Relaxed surfaces of Lu3CuO6 (P-1)

Miller indices refer to the conventional cell with roughly a = 3.5 Å, b = 5.3 Å, c = 6.8 Å, alpha = 90.2°, beta = 102.1°, gamma = 91.9°. A slab's termination, or an adsorbate's site, needn't be the most stable one. Unless it was free, the lattice is the bulk crystal's, which may come from another functional.

A (1-10) slab (4 Cu, 12 Lu and 24 O atoms), relaxed in r2SCAN+U:
40
Lattice="6.2503 0 0 -0.8214 6.7378 0 0 0 25.7542" pbc="T T F"
O 1.916 4.384 7.627
O 5.13 6.202 7.785
O 3.262 2.317 8.185
Lu 3.924 4.508 8.381
Cu 1.49 2.84 8.506
Lu 0.835 5.979 8.609
Lu 5.023 1.212 8.764
O -0.25 3.523 8.901
O 2.986 6.287 9.336
O 1.005 1.274 9.398
O 3.685 3.91 10.551
O 0.727 5.622 10.688
O 4.947 1.691 10.981
Lu -0.444 3.901 11.215
Cu 3.223 2.343 11.414
Lu 2.825 5.728 11.451
Lu 0.655 0.746 11.619
O 1.513 2.965 11.858
O 4.9 5.764 12.203
O 2.785 0.814 12.343
O 5.486 3.353 13.411
O 2.549 5.141 13.551
O 0.507 1.202 13.897
Lu 1.365 3.422 14.135
Cu 5.047 1.825 14.34
Lu 4.624 5.177 14.303
Lu 2.464 0.267 14.539
O 3.324 2.477 14.773
O 0.472 5.283 15.066
O 4.586 0.258 15.203
O 1.016 2.894 16.356
O 4.463 4.619 16.418
O 2.27 0.644 16.854
Lu 3.248 2.956 16.99
Lu 0.364 4.926 17.145
Cu 0.53 1.328 17.249
Lu 3.525 6.397 17.374
O 5.009 1.851 17.569
O 2.32 4.704 17.97
O -0.717 6.522 18.127

A (012) slab (4 Cu, 12 Lu and 24 O atoms), relaxed in r2SCAN+U:
40
Lattice="3.4582 0 0 1.0904 12.6003 0 0 0 25.8931" pbc="T T F"
O 3.094 11.09 7.683
O 1.354 7.78 7.821
Lu 3.094 9.022 8.486
Lu 1.355 12.016 8.501
O 2.034 1.12 8.579
Cu 2.467 2.842 8.806
O 3.132 4.583 8.847
Lu 1.398 6.069 9.043
O 1.37 9.98 9.565
O 3.112 7.235 9.917
O 1.755 2.971 10.481
O 1.251 12.424 10.608
O 1.717 5.558 11.277
Lu 1.884 0.921 11.374
Lu 3.466 4.096 11.423
Cu 2.38 7.301 11.603
Lu 1.296 10.442 11.687
O 3.041 9.002 11.897
O 3.603 2.018 12.361
O 2.991 11.675 12.601
O 1.634 7.364 13.292
O 3.39 4.42 13.532
O 1.585 10.037 13.996
Lu 3.329 8.597 14.206
Cu 2.245 11.738 14.291
Lu 3.527 2.343 14.47
Lu 1.651 5.518 14.519
O 1.818 0.881 14.616
O 3.374 6.615 15.285
O 1.78 3.468 15.412
O 1.513 11.804 15.977
O 3.255 9.059 16.328
Lu 2.137 0.37 16.85
O 0.403 1.856 17.046
Cu 1.068 3.597 17.087
O 1.501 5.318 17.314
Lu 3.27 7.023 17.392
Lu 1.531 10.017 17.407
O 3.272 11.259 18.072
O 1.532 7.949 18.21
